Relaxed structures from a DFT study of these cases:
- bis(cyclopentadienyl)ruthenium adsorbed on a full inhibitor layer of trimethoxy(propyl)silane (bound by Si(nPr)(OMe)3 → SiC5H13O2* + CH3O*; 1.7 per nm²) on bare TiN(100)
- the reaction RuCp2 → C10H9Ru* + H* (by C-H scission, with the H going to the surface's N; RuCp2 = bis(cyclopentadienyl)ruthenium) at a full inhibitor layer of trimethoxy(propyl)silane (bound by Si(nPr)(OMe)3 → SiC5H13O2* + CH3O*; 1.7 per nm²) on bare TiN(100)
- the reaction RuCp2 → C10H9Ru* + H* (by C-H scission, on the surface's metal atoms; RuCp2 = bis(cyclopentadienyl)ruthenium) at a full inhibitor layer of trimethoxy(propyl)silane (bound by Si(nPr)(OMe)3 → SiC5H13O2* + CH3O*; 1.7 per nm²) on bare TiN(100)
- bis(cyclopentadienyl)ruthenium adsorbed on a full inhibitor layer of trimethoxy(propyl)silane (bound by Si(nPr)(OMe)3 → SiC5H13O2* + CH3O*; 1.7 per nm²), less one molecule per cell, on bare TiN(100)
- the reaction RuCp2 → C10H9Ru* + H* (by C-H scission, on the surface's metal atoms; RuCp2 = bis(cyclopentadienyl)ruthenium) at a full inhibitor layer of trimethoxy(propyl)silane (bound by Si(nPr)(OMe)3 → SiC5H13O2* + CH3O*; 1.7 per nm²), less one molecule per cell, on bare TiN(100)
- the reaction RuCp2 → C10H9Ru* + H* (by C-H scission, with the H going to the surface's N; RuCp2 = bis(cyclopentadienyl)ruthenium) at a full inhibitor layer of trimethoxy(propyl)silane (bound by Si(nPr)(OMe)3 → SiC5H13O2* + CH3O*; 1.7 per nm²), less one molecule per cell, on bare TiN(100)
- the reaction [CH3O]* + RuCp2 → C5H5* + [CH3O]Ru(C5H5)* (RuCp2 = bis(cyclopentadienyl)ruthenium) at a full inhibitor layer of trimethoxy(propyl)silane (bound by Si(nPr)(OMe)3 → SiC5H13O2* + CH3O*; 1.7 per nm²), less one molecule per cell, on bare TiN(100)

They can include metastable forms and reference structures, such as a clean host or a free molecule. Learned potentials proposed many of the starting structures, and made any amorphous part.

A slab (C28H58N80O9RuSi3Ti80), relaxed in r2SCAN+rVV10 with the first 80 atoms held:
259
Lattice="13.3585 0 0 0 13.3585 0 0 0 30" pbc="T T F"
N 0 0 6
N 6.679 0 6
Ti 4.676 0.668 6
Ti 11.355 0.668 6
N 2.672 1.336 6
N 9.351 1.336 6
Ti 0.668 2.004 6
Ti 7.347 2.004 6
N 5.343 2.672 6
N 12.023 2.672 6
Ti 3.34 3.34 6
Ti 10.019 3.34 6
N 1.336 4.008 6
N 8.015 4.008 6
Ti 6.011 4.676 6
Ti 12.691 4.676 6
N 4.008 5.343 6
N 10.687 5.343 6
Ti 2.004 6.011 6
Ti 8.683 6.011 6
N 0 6.679 6
N 6.679 6.679 6
Ti 4.676 7.347 6
Ti 11.355 7.347 6
N 2.672 8.015 6
N 9.351 8.015 6
Ti 0.668 8.683 6
Ti 7.347 8.683 6
N 5.343 9.351 6
N 12.023 9.351 6
Ti 3.34 10.019 6
Ti 10.019 10.019 6
N 1.336 10.687 6
N 8.015 10.687 6
Ti 6.011 11.355 6
Ti 12.691 11.355 6
N 4.008 12.023 6
N 10.687 12.023 6
Ti 2.004 12.691 6
Ti 8.683 12.691 6
Ti 0 0 8.112
Ti 6.679 0 8.112
N 4.676 0.668 8.112
N 11.355 0.668 8.112
Ti 2.672 1.336 8.112
Ti 9.351 1.336 8.112
N 0.668 2.004 8.112
N 7.347 2.004 8.112
Ti 5.343 2.672 8.112
Ti 12.023 2.672 8.112
N 3.34 3.34 8.112
N 10.019 3.34 8.112
Ti 1.336 4.008 8.112
Ti 8.015 4.008 8.112
N 6.011 4.676 8.112
N 12.691 4.676 8.112
Ti 4.008 5.343 8.112
Ti 10.687 5.343 8.112
N 2.004 6.011 8.112
N 8.683 6.011 8.112
Ti 0 6.679 8.112
Ti 6.679 6.679 8.112
N 4.676 7.347 8.112
N 11.355 7.347 8.112
Ti 2.672 8.015 8.112
Ti 9.351 8.015 8.112
N 0.668 8.683 8.112
N 7.347 8.683 8.112
Ti 5.343 9.351 8.112
Ti 12.023 9.351 8.112
N 3.34 10.019 8.112
N 10.019 10.019 8.112
Ti 1.336 10.687 8.112
Ti 8.015 10.687 8.112
N 6.011 11.355 8.112
N 12.691 11.355 8.112
Ti 4.008 12.023 8.112
Ti 10.687 12.023 8.112
N 2.004 12.691 8.112
N 8.683 12.691 8.112
N 6.677 0.002 10.23
Ti 11.383 0.632 10.213
Ti 4.655 0.684 10.224
N 9.354 1.332 10.223
Ti 0.685 1.966 10.211
Ti 7.333 2 10.203
N 5.341 2.674 10.239
N 12.036 2.664 10.237
Ti 3.346 3.334 10.206
Ti 10.024 3.336 10.221
N 1.336 4.004 10.225
N 8.005 4.002 10.227
Ti 5.979 4.675 10.202
Ti 12.696 4.687 10.219
N 10.695 5.35 10.231
Ti 2.024 6.03 10.237
Ti 8.692 6.003 10.212
N 0.011 6.67 10.227
N 6.676 6.679 10.222
Ti 4.66 7.351 10.211
Ti 11.377 7.36 10.212
N 2.672 8.025 10.248
N 9.353 8.018 10.235
Ti 0.658 8.672 10.244
Ti 7.328 8.691 10.222
N 5.332 9.355 10.237
N 12.026 9.355 10.234
Ti 3.336 10.009 10.165
Ti 10.046 10.032 10.202
N 1.34 10.691 10.25
N 8.018 10.684 10.216
Ti 6.003 11.363 10.227
N 3.994 12.023 10.24
Ti 1.98 12.72 10.232
Ti 8.695 12.684 10.189
N 2.669 1.341 10.271
N 4.006 5.346 10.255
Ti 12.685 11.355 10.283
N 10.689 12.02 10.268
N 0.001 13.351 10.271
Ti 9.44 1.341 12.19
Ti 12.021 2.689 12.223
Ti 1.356 3.995 12.213
Ti 8.044 4.095 12.201
Ti 10.656 5.241 12.21
Ti 6.669 6.66 12.203
Ti 9.243 8.026 12.213
Ti 1.336 10.678 12.232
Ti 8.023 10.687 12.205
Ti 4.011 12.113 12.216
N 4.681 0.668 12.348
N 11.335 0.674 12.331
N 0.659 2.019 12.339
Ti 5.227 2.723 12.27
N 3.346 3.364 12.28
N 6.035 4.674 12.305
Ti 0.1 6.623 12.265
N 4.688 7.364 12.304
Ti 2.644 7.916 12.297
Ti 5.484 9.347 12.282
Ti 12.018 9.372 12.282
N 10.001 9.986 12.304
N 8.664 12.71 12.284
Ti 6.677 13.243 12.253
N 10.021 3.33 12.401
N 12.688 4.659 12.364
N 2.013 5.989 12.4
N 8.678 6.008 12.394
N 0.669 8.672 12.361
N 7.356 8.677 12.404
N 6.008 11.357 12.373
N 2.007 12.695 12.394
Ti -0.001 0.097 12.464
Ti 2.667 1.329 12.518
Ti 4.028 5.378 12.463
N 12.704 11.319 12.547
Ti 10.555 12.033 12.473
N 7.391 2.029 12.632
N 11.293 7.302 12.671
N 3.328 10.072 12.771
H 12.631 11.648 13.538
Si 7.127 1.862 14.297
Si 11.657 7.387 14.328
O 10.31 11.897 14.347
O 2.72 1.693 14.367
O 4.254 5.438 14.375
Si 3.558 9.748 14.419
H 8.285 11.445 14.417
O 6.852 0.219 14.505
H 2.613 3.744 14.524
O 13.158 6.677 14.532
O 11.934 9.018 14.543
O 5.199 9.47 14.517
O 5.67 2.606 14.562
H 5.735 6.86 14.598
O 2.781 8.295 14.606
H 1.053 2.856 14.717
C 13.064 0.269 14.777
H 11.06 1.262 14.84
C 2.136 2.83 14.914
H 6.232 5.177 14.92
H 8.61 7.278 14.88
H 0.601 9.211 14.889
H 9.407 10.146 14.938
C 9.254 11.237 14.932
H 9.329 2.728 15.002
C 5.394 5.889 15.01
H 4.857 0.179 15.087
H 12.763 4.7 15.088
H 5.721 11.981 15.059
H 1.096 5.232 15.158
H 6.986 8.737 15.154
H 3.287 11.986 15.237
C 12.033 1.135 15.296
C 0.067 5.53 15.346
C 5.803 13.037 15.312
H 10.401 5.587 15.38
C 13.016 9.49 15.358
C 8.368 2.553 15.499
H 12.918 10.573 15.453
H 2.832 6.513 15.603
C 10.536 6.653 15.62
C 6.139 9.282 15.566
H 7.988 3.558 15.737
H 1.909 11.035 15.66
C 3.006 11.012 15.663
H 1.689 13.215 15.712
C 0.74 0.356 15.772
H 4.472 3.725 15.777
C 9.169 7.304 15.825
C 2.681 7.566 15.831
C 5.103 2.846 15.854
H 6.493 10.246 15.941
H 2.252 2.858 16.005
H 9.089 11.57 15.965
H 5.219 6.054 16.086
H 9.302 8.359 16.084
H 4.498 1.992 16.159
H 1.698 7.735 16.275
H 13.31 5.785 16.403
H 5.702 8.711 16.388
H 12.953 9.041 16.353
H 6.044 13.144 16.374
C 12.469 1.809 16.486
H 3.452 7.889 16.536
H 9.318 0.967 16.596
H 5.899 3.023 16.585
H 8.173 5.564 16.643
H 11.089 6.663 16.57
C 0.414 1.309 16.79
C 8.587 1.756 16.795
H 11.029 10.45 16.754
C 8.358 6.607 16.91
Ru 12.381 13.081 16.98
H 7.665 1.252 17.106
H 11.921 2.546 17.056
H 7.39 7.087 17.065
H 4.599 10.842 17.13
C 3.509 10.935 17.112
C 11.378 11.17 17.477
H 3.52 13.068 17.494
H 1.036 1.61 17.622
H 9.949 3.213 17.642
H 3.121 10.03 17.59
H 9.586 12.483 17.769
C 9.067 2.641 17.938
H 8.895 6.614 17.862
H 0.125 10.516 17.926
C 3.098 12.156 17.928
H 2.013 12.277 17.93
C 10.614 12.256 17.999
C 12.671 11.209 18.087
H 8.295 3.36 18.224
H 9.326 2.055 18.821
C 11.435 12.969 18.925
H 3.445 12.081 18.961
C 12.704 12.317 18.985
H 11.148 0.484 19.492
H 0.183 12.613 19.599

A slab (C28H58N80O9RuSi3Ti80), relaxed in r2SCAN+rVV10 with the first 80 atoms held:
259
Lattice="13.3585 0 0 0 13.3585 0 0 0 30" pbc="T T F"
N 0 0 6
N 6.679 0 6
Ti 4.676 0.668 6
Ti 11.355 0.668 6
N 2.672 1.336 6
N 9.351 1.336 6
Ti 0.668 2.004 6
Ti 7.347 2.004 6
N 5.343 2.672 6
N 12.023 2.672 6
Ti 3.34 3.34 6
Ti 10.019 3.34 6
N 1.336 4.008 6
N 8.015 4.008 6
Ti 6.011 4.676 6
Ti 12.691 4.676 6
N 4.008 5.343 6
N 10.687 5.343 6
Ti 2.004 6.011 6
Ti 8.683 6.011 6
N 0 6.679 6
N 6.679 6.679 6
Ti 4.676 7.347 6
Ti 11.355 7.347 6
N 2.672 8.015 6
N 9.351 8.015 6
Ti 0.668 8.683 6
Ti 7.347 8.683 6
N 5.343 9.351 6
N 12.023 9.351 6
Ti 3.34 10.019 6
Ti 10.019 10.019 6
N 1.336 10.687 6
N 8.015 10.687 6
Ti 6.011 11.355 6
Ti 12.691 11.355 6
N 4.008 12.023 6
N 10.687 12.023 6
Ti 2.004 12.691 6
Ti 8.683 12.691 6
Ti 0 0 8.112
Ti 6.679 0 8.112
N 4.676 0.668 8.112
N 11.355 0.668 8.112
Ti 2.672 1.336 8.112
Ti 9.351 1.336 8.112
N 0.668 2.004 8.112
N 7.347 2.004 8.112
Ti 5.343 2.672 8.112
Ti 12.023 2.672 8.112
N 3.34 3.34 8.112
N 10.019 3.34 8.112
Ti 1.336 4.008 8.112
Ti 8.015 4.008 8.112
N 6.011 4.676 8.112
N 12.691 4.676 8.112
Ti 4.008 5.343 8.112
Ti 10.687 5.343 8.112
N 2.004 6.011 8.112
N 8.683 6.011 8.112
Ti 0 6.679 8.112
Ti 6.679 6.679 8.112
N 4.676 7.347 8.112
N 11.355 7.347 8.112
Ti 2.672 8.015 8.112
Ti 9.351 8.015 8.112
N 0.668 8.683 8.112
N 7.347 8.683 8.112
Ti 5.343 9.351 8.112
Ti 12.023 9.351 8.112
N 3.34 10.019 8.112
N 10.019 10.019 8.112
Ti 1.336 10.687 8.112
Ti 8.015 10.687 8.112
N 6.011 11.355 8.112
N 12.691 11.355 8.112
Ti 4.008 12.023 8.112
Ti 10.687 12.023 8.112
N 2.004 12.691 8.112
N 8.683 12.691 8.112
Ti 3.335 10.008 10.147
N 6.676 0.002 10.221
Ti 11.381 0.634 10.217
Ti 4.654 0.683 10.22
N 9.353 1.334 10.228
Ti 0.685 1.967 10.213
Ti 7.335 1.997 10.178
N 5.345 2.671 10.243
N 12.036 2.665 10.239
Ti 3.349 3.335 10.208
Ti 10.025 3.337 10.225
N 1.338 4.005 10.227
N 8.006 3.998 10.234
Ti 5.983 4.675 10.202
Ti 12.697 4.687 10.222
N 10.695 5.351 10.234
Ti 2.024 6.032 10.238
Ti 8.692 6.001 10.215
N 0.008 6.672 10.231
N 6.676 6.677 10.223
Ti 4.659 7.35 10.212
Ti 11.373 7.359 10.189
N 2.673 8.027 10.25
N 9.353 8.016 10.237
Ti 0.659 8.673 10.246
Ti 7.327 8.689 10.223
N 5.331 9.354 10.238
N 12.025 9.353 10.236
Ti 10.046 10.032 10.202
N 8.017 10.683 10.213
Ti 6.002 11.361 10.223
N 3.992 12.02 10.238
Ti 1.978 12.72 10.231
Ti 8.694 12.685 10.188
N 2.67 1.342 10.27
N 4.007 5.346 10.257
N 1.341 10.691 10.252
Ti 12.684 11.356 10.288
N 10.688 12.02 10.272
N 0 13.352 10.269
Ti 9.438 1.346 12.198
Ti 12.022 2.693 12.229
Ti 1.359 3.996 12.214
Ti 8.045 4.086 12.213
Ti 10.657 5.244 12.216
Ti 6.671 6.656 12.206
Ti 9.244 8.024 12.214
Ti 1.335 10.681 12.237
Ti 8.02 10.684 12.203
Ti 4.005 12.106 12.213
Ti 6.661 13.232 12.245
N 4.68 0.667 12.336
N 11.331 0.675 12.339
N 0.669 2.024 12.336
Ti 5.245 2.724 12.27
N 3.355 3.363 12.283
N 6.038 4.669 12.303
Ti 0.098 6.624 12.272
N 4.686 7.365 12.302
Ti 2.641 7.915 12.301
Ti 5.481 9.345 12.285
Ti 12.025 9.379 12.287
N 10.003 9.986 12.295
N 8.656 12.712 12.278
N 10.023 3.331 12.406
N 12.692 4.663 12.368
N 2.014 5.989 12.405
N 8.678 6.005 12.398
N 0.668 8.673 12.366
N 7.355 8.675 12.405
N 6.001 11.349 12.363
N 2.007 12.699 12.394
Ti 0 0.107 12.462
Ti 2.679 1.329 12.521
Ti 4.033 5.376 12.466
Ti 10.544 12.034 12.478
N 12.703 11.325 12.561
N 7.404 2.02 12.684
N 11.286 7.307 12.698
N 3.316 10.078 12.803
H 12.615 11.649 13.549
Si 7.135 1.753 14.335
O 6.695 0.134 14.43
O 2.78 1.678 14.37
O 4.288 5.444 14.376
Si 11.658 7.413 14.351
Si 3.551 9.722 14.442
H 8.189 11.52 14.362
O 10.234 11.873 14.353
O 13.154 6.687 14.549
O 11.941 9.047 14.547
O 5.196 9.463 14.52
H 2.79 3.73 14.577
H 5.758 6.882 14.56
O 2.783 8.261 14.603
C 13.118 0.378 14.742
O 5.789 2.658 14.656
H 1.177 2.933 14.695
H 9.24 10.108 14.721
H 11.29 1.685 14.778
C 9.139 11.197 14.848
C 2.251 2.84 14.928
H 6.269 5.208 14.914
H 4.711 0.179 15.041
C 5.428 5.916 14.994
H 8.619 7.416 14.989
H 0.59 9.232 14.981
H 5.527 11.946 15.033
H 12.721 4.708 15.071
C 12.225 1.397 15.249
H 9.828 3.485 15.189
H 1.062 5.208 15.163
H 6.989 8.755 15.167
C 0.037 5.523 15.347
H 3.221 11.924 15.314
C 5.643 13.005 15.259
C 12.986 9.534 15.397
H 9.212 1.182 15.486
H 10.354 5.686 15.482
H 12.901 10.621 15.454
H 2.831 6.473 15.59
C 6.133 9.291 15.574
C 0.787 0.315 15.746
C 8.423 1.929 15.653
H 8.285 4.097 15.734
C 10.545 6.747 15.685
H 1.893 10.91 15.75
C 2.99 10.936 15.731
H 1.646 13.032 15.698
C 2.667 7.524 15.822
C 9.028 3.309 15.917
H 4.589 3.754 15.886
C 9.223 7.481 15.905
H 6.472 10.261 15.947
H 8.973 11.393 15.916
H 2.326 2.829 16.021
C 5.222 2.875 15.951
H 5.259 6.107 16.067
H 9.422 8.543 16.074
H 4.614 2.019 16.246
H 1.675 7.683 16.249
H 5.907 13.126 16.315
H 13.277 5.763 16.407
H 5.699 8.715 16.394
H 12.872 9.122 16.404
C 12.741 1.989 16.453
H 3.423 7.849 16.542
H 10.941 10.735 16.549
H 7.912 1.576 16.564
H 11.128 6.763 16.618
H 6.017 3.043 16.684
C 0.59 1.296 16.77
H 8.109 5.899 16.898
Ru 12.329 13.297 16.903
H 12.309 2.805 17.015
C 8.423 6.928 17.08
H 4.608 10.841 17.176
C 3.515 10.87 17.172
C 9.562 3.42 17.34
H 7.527 7.522 17.269
C 11.206 11.455 17.304
H 9.458 12.866 17.299
H 10.115 4.348 17.505
H 1.238 1.493 17.614
H 10.225 2.579 17.554
H 3.185 9.94 17.646
H 3.412 12.997 17.573
C 10.421 12.585 17.694
H 9.024 6.937 17.993
H 13.204 10.736 18.042
H 1.954 12.124 18.02
C 3.045 12.06 18.003
H 8.741 3.39 18.062
C 12.407 11.464 18.082
C 11.135 13.286 18.715
H 3.406 11.995 19.032
C 12.362 12.595 18.954
H 10.807 0.823 19.22
H 13.123 12.879 19.665

A slab (C18H48N80O9Si3Ti80), relaxed in r2SCAN+rVV10 with the first 80 atoms held:
238
Lattice="13.3585 0 0 0 13.3585 0 0 0 25" pbc="T T F"
N 0 0 6
N 6.679 0 6
Ti 4.676 0.668 6
Ti 11.355 0.668 6
N 2.672 1.336 6
N 9.351 1.336 6
Ti 0.668 2.004 6
Ti 7.347 2.004 6
N 5.343 2.672 6
N 12.023 2.672 6
Ti 3.34 3.34 6
Ti 10.019 3.34 6
N 1.336 4.008 6
N 8.015 4.008 6
Ti 6.011 4.676 6
Ti 12.691 4.676 6
N 4.008 5.343 6
N 10.687 5.343 6
Ti 2.004 6.011 6
Ti 8.683 6.011 6
N 0 6.679 6
N 6.679 6.679 6
Ti 4.676 7.347 6
Ti 11.355 7.347 6
N 2.672 8.015 6
N 9.351 8.015 6
Ti 0.668 8.683 6
Ti 7.347 8.683 6
N 5.343 9.351 6
N 12.023 9.351 6
Ti 3.34 10.019 6
Ti 10.019 10.019 6
N 1.336 10.687 6
N 8.015 10.687 6
Ti 6.011 11.355 6
Ti 12.691 11.355 6
N 4.008 12.023 6
N 10.687 12.023 6
Ti 2.004 12.691 6
Ti 8.683 12.691 6
Ti 0 0 8.112
Ti 6.679 0 8.112
N 4.676 0.668 8.112
N 11.355 0.668 8.112
Ti 2.672 1.336 8.112
Ti 9.351 1.336 8.112
N 0.668 2.004 8.112
N 7.347 2.004 8.112
Ti 5.343 2.672 8.112
Ti 12.023 2.672 8.112
N 3.34 3.34 8.112
N 10.019 3.34 8.112
Ti 1.336 4.008 8.112
Ti 8.015 4.008 8.112
N 6.011 4.676 8.112
N 12.691 4.676 8.112
Ti 4.008 5.343 8.112
Ti 10.687 5.343 8.112
N 2.004 6.011 8.112
N 8.683 6.011 8.112
Ti 0 6.679 8.112
Ti 6.679 6.679 8.112
N 4.676 7.347 8.112
N 11.355 7.347 8.112
Ti 2.672 8.015 8.112
Ti 9.351 8.015 8.112
N 0.668 8.683 8.112
N 7.347 8.683 8.112
Ti 5.343 9.351 8.112
Ti 12.023 9.351 8.112
N 3.34 10.019 8.112
N 10.019 10.019 8.112
Ti 1.336 10.687 8.112
Ti 8.015 10.687 8.112
N 6.011 11.355 8.112
N 12.691 11.355 8.112
Ti 4.008 12.023 8.112
Ti 10.687 12.023 8.112
N 2.004 12.691 8.112
N 8.683 12.691 8.112
N 6.683 0.002 10.232
Ti 11.348 0.645 10.199
Ti 4.658 0.696 10.23
N 9.349 1.336 10.234
Ti 0.699 1.995 10.199
Ti 7.34 1.994 10.191
N 12.037 2.666 10.235
Ti 3.348 3.329 10.226
Ti 10.019 3.336 10.226
N 1.338 4.008 10.232
N 8.002 3.999 10.239
Ti 5.974 4.669 10.214
Ti 12.691 4.696 10.22
N 10.69 5.35 10.235
Ti 2.023 6.022 10.24
Ti 8.69 6.004 10.223
N 0.005 6.673 10.232
N 6.673 6.676 10.229
Ti 4.656 7.345 10.219
Ti 11.363 7.354 10.183
N 2.668 8.018 10.245
N 9.355 8.019 10.241
Ti 0.655 8.663 10.244
Ti 7.334 8.688 10.226
N 12.021 9.346 10.239
N 5.339 9.351 10.239
Ti 3.341 10.001 10.196
Ti 10.044 10.037 10.21
N 1.334 10.69 10.235
N 8.022 10.687 10.228
Ti 12.665 11.344 10.225
Ti 6.007 11.368 10.227
N 4.004 12.022 10.225
Ti 2.016 12.715 10.203
Ti 8.708 12.688 10.209
N 0.001 13.356 10.231
N 2.67 1.342 10.265
N 5.347 2.674 10.252
N 4.004 5.34 10.266
N 10.688 12.024 10.261
Ti 9.455 1.318 12.215
Ti 12.045 2.685 12.21
Ti 1.355 4.003 12.219
Ti 8.04 4.092 12.218
Ti 10.658 5.251 12.217
Ti 6.663 6.659 12.212
Ti 9.242 8.022 12.223
Ti 1.264 10.713 12.2
Ti 8.046 10.699 12.209
Ti 4.01 12.118 12.194
Ti 13.344 13.354 12.218
N 0.654 2.004 12.344
Ti 5.222 2.715 12.291
N 6.027 4.671 12.323
Ti 0.086 6.63 12.272
N 4.68 7.364 12.319
Ti 2.628 7.911 12.288
Ti 5.481 9.348 12.278
Ti 12.04 9.468 12.284
N 10.009 10.009 12.331
N 1.997 12.682 12.34
N 8.685 12.7 12.329
Ti 6.67 13.23 12.259
N 4.673 0.671 12.35
N 11.368 0.686 12.353
N 3.327 3.338 12.35
N 10.027 3.329 12.401
N 12.687 4.659 12.373
N 2.001 5.99 12.41
N 8.677 6.007 12.403
N 0.655 8.691 12.353
N 7.358 8.681 12.413
N 6.011 11.352 12.366
N 12.703 11.37 12.392
Ti 2.626 1.31 12.524
Ti 4.016 5.372 12.493
Ti 10.676 12.025 12.521
N 3.319 10.062 12.647
N 7.408 2.021 12.689
N 11.289 7.312 12.695
Si 7.109 1.769 14.334
Si 11.649 7.455 14.342
Si 3.454 9.83 14.318
O 6.698 0.144 14.45
O 2.588 1.356 14.429
O 4.212 5.443 14.409
O 10.583 12 14.412
O 11.877 9.094 14.507
O 5.088 9.58 14.534
O 5.733 2.642 14.617
O 13.149 6.738 14.561
H 5.682 6.877 14.64
O 2.695 8.379 14.568
H 9.188 10.533 14.829
H 2.143 3.306 14.945
H 8.556 7.2 14.924
H 4.705 0.16 15.031
H 9.367 3.82 15.007
H 6.189 5.199 14.97
H 3.033 12.148 14.959
H 0.786 2.154 15.059
H 12.73 4.755 15.061
C 5.346 5.905 15.053
H 5.543 11.945 15.05
C 1.874 2.263 15.199
H 1.067 5.27 15.176
C 9.558 11.509 15.202
H 8.697 12.196 15.232
H 9.264 1.324 15.319
H 6.846 8.858 15.256
H 1.664 11.154 15.254
C 5.642 13.006 15.268
C 0.035 5.574 15.353
H 12.427 10.831 15.408
C 2.755 11.178 15.394
H 0.265 9.493 15.535
C 8.432 1.981 15.62
H 10.421 5.745 15.581
H 2.832 6.621 15.599
C 5.947 9.34 15.639
C 12.564 9.76 15.562
H 4.365 3.668 15.721
C 10.534 6.83 15.69
C 9.154 7.482 15.801
C 2.593 7.665 15.8
H 9.256 8.572 15.771
C 5.058 2.842 15.863
C 8.959 3.38 15.927
H 4.503 1.947 16.141
H 5.159 6.071 16.128
H 6.23 10.282 16.117
H 8.13 4.027 16.233
H 1.578 7.763 16.189
H 9.9 11.347 16.237
H 2.088 2.129 16.27
H 5.889 13.144 16.327
H 13.259 5.803 16.414
H 5.474 8.686 16.375
H 8.045 1.521 16.542
H 3.297 8.06 16.538
H 12.138 9.473 16.529
H 5.785 3.091 16.642
H 11.081 6.97 16.635
H 10.891 2.76 16.679
C 3.071 11.191 16.894
C 10.033 3.352 17.009
H 4.154 11.149 17.048
H 8.306 5.987 17.126
C 8.421 7.072 17.074
H 7.425 7.513 17.13
H 2.922 13.337 17.1
H 10.39 4.351 17.266
H 2.662 10.295 17.374
H 1.427 12.486 17.454
C 2.512 12.439 17.568
H 9.647 2.89 17.922
H 8.979 7.388 17.96
H 2.746 12.465 18.635
